Relaxed structures from a DFT study of the gas-phase ligand exchange CuCl + Si2H6 → CuH + SiH3SiH2Cl

They can include metastable forms and fragments. Learned potentials proposed many of the starting structures.

The reactants' complex (1 Cl, 1 Cu, 6 H and 2 Si atoms, singlet), relaxed in ωB97X-D3(BJ):
10
pbc="F F F"
Cu -0.11 -0.876 1.56
Cl -1.683 -2.242 1.774
Si -0.713 0.025 -1.133
H -0.604 -1.422 -1.42
H -0.528 0.8 -2.391
H -2.004 0.387 -0.51
Si 1.069 0.721 0.226
H 1.179 0.082 1.667
H 1.002 2.16 0.565
H 2.392 0.366 -0.337
